Relaxed point defects in Zr3TiO8 (I-42m)

Each is one defect in a periodic cell, named by the atoms that it adds and removes. Nearby atoms may have rearranged, and its site needn't be the most stable one. Unless it was free, the lattice is the bulk crystal's, which may come from another functional.

Ca in place of one Zr atom (CaO40Ti5Zr14), loosely relaxed in r2SCAN:
60
Lattice="7.5622 2.5207 -5.2308 -2.5207 7.5622 -5.2308 7.5622 2.5207 5.2308" pbc="T T T"
Zr 5.054 7.64 -7.835
Zr 7.713 9.992 -7.845
O 1.323 8.691 -6.792
O 6.516 8.67 -6.838
O 3.916 8.945 -6.279
O 8.978 8.966 -6.278
O 6.176 6.225 -6.238
Ti 5.101 4.983 -5.309
Zr 2.588 7.527 -5.296
Zr 7.601 7.581 -5.254
Ti 10.043 10.078 -5.162
Ca 12.435 12.435 -5.248
O 4.041 6.226 -4.399
O 11.113 8.778 -4.424
O 6.254 9.055 -4.305
O 8.817 11.202 -4.286
O 9.051 6.315 -4.241
O 6.102 4.003 -4.13
O -1.026 6.122 -4.139
O 3.751 8.738 -3.734
O 8.688 8.687 -3.67
O 3.522 3.56 -3.637
O 8.782 3.721 -3.635
O 1.596 6.496 -3.629
O 6.605 6.606 -3.599
O 11.295 11.321 -3.645
Zr 5.041 7.572 -2.67
Zr 7.584 10.029 -2.675
Zr 4.975 2.5 -2.648
Zr 2.512 4.971 -2.61
Zr 7.452 5.085 -2.572
Zr 10.077 7.532 -2.641
O 4.094 5.986 -1.806
O 11.119 9.062 -1.755
O 8.985 6.102 -1.657
O 1.066 3.909 -1.606
O 6.102 3.899 -1.61
O 11.046 4.03 -1.642
O 6.201 8.942 -1.649
O 3.486 8.502 -1.171
O 3.672 3.679 -1.023
O 6.455 6.379 -0.989
O 11.406 6.465 -0.989
O 8.745 8.682 -1.009
O 8.609 3.677 -0.939
Zr 5.062 5.062 -0.063
Ti 7.523 7.633 -0.068
Ti 7.505 2.505 0.007
Zr 9.996 5.066 -0.005
O 1.416 1.373 0.137
Ti 2.816 2.719 0.257
O 8.58 6.46 0.946
O 6.468 3.724 0.96
O 3.838 1.355 1.058
O 3.936 3.826 1.557
O 5.94 6.113 1.598
O 9.008 4.06 1.901
Zr 7.402 5.123 2.561
Zr 5.074 2.42 2.65
O 6.403 3.686 3.6

Ca in place of one Zr atom (CaO40Ti5Zr14, charge -2), loosely relaxed in r2SCAN:
60
Lattice="7.5622 2.5207 -5.2308 -2.5207 7.5622 -5.2308 7.5622 2.5207 5.2308" pbc="T T T"
O 4.012 9.032 -8.806
Zr 5.044 7.524 -7.869
Zr 7.548 10.116 -7.853
O 1.516 8.63 -6.901
O 6.549 8.579 -6.929
O 6.135 6.155 -6.264
O 4.003 8.852 -6.173
O 8.985 8.952 -6.188
Ti 5.085 5.058 -5.192
Zr -2.483 7.547 -5.228
Zr 2.521 7.562 -5.239
Zr 7.532 7.574 -5.224
Ti 10.083 10.082 -5.23
O 6.12 3.843 -4.259
O -1.164 6.047 -4.325
O 3.822 6.089 -4.298
O 9.005 6.234 -4.252
O 11.219 8.976 -4.287
O 6.206 9.065 -4.325
O 8.947 11.185 -4.286
O 8.752 3.509 -3.767
O 6.365 6.561 -3.772
O 3.536 3.545 -3.55
O 1.458 6.551 -3.577
O 3.582 8.572 -3.574
O 8.593 8.612 -3.571
O 11.587 6.532 -3.55
Zr 5.068 2.548 -2.622
Zr 2.476 5.046 -2.607
Ca 7.564 5.04 -2.621
Zr 5.062 7.535 -2.623
Zr 10.064 7.539 -2.619
Zr 7.567 10.125 -2.639
O 11.131 4.028 -1.669
O 3.995 6.061 -1.671
O 11.096 9.019 -1.669
O 6.061 9.066 -1.7
O 1.008 3.994 -1.612
O 6.056 3.833 -1.46
O 9.07 6.253 -1.458
O 1.438 1.404 -1.031
O 8.766 3.605 -0.979
O 6.362 6.474 -0.981
O 3.623 8.69 -0.957
O 3.553 3.672 -0.928
O 11.575 6.409 -0.926
O 8.603 8.798 -0.943
Ti 7.546 2.564 -0.055
Ti 7.584 7.517 -0.063
Ti 2.48 2.51 0.039
Zr 5.036 5.004 -0.009
Zr 10.089 5.077 -0.009
O 3.735 1.465 0.931
O 6.455 3.601 1.032
O 8.667 6.476 1.031
O 9.046 4.047 1.616
O 6.079 6.029 1.619
Zr 5.09 2.52 2.628
Zr 7.566 5.04 2.612
O 6.562 3.565 3.617
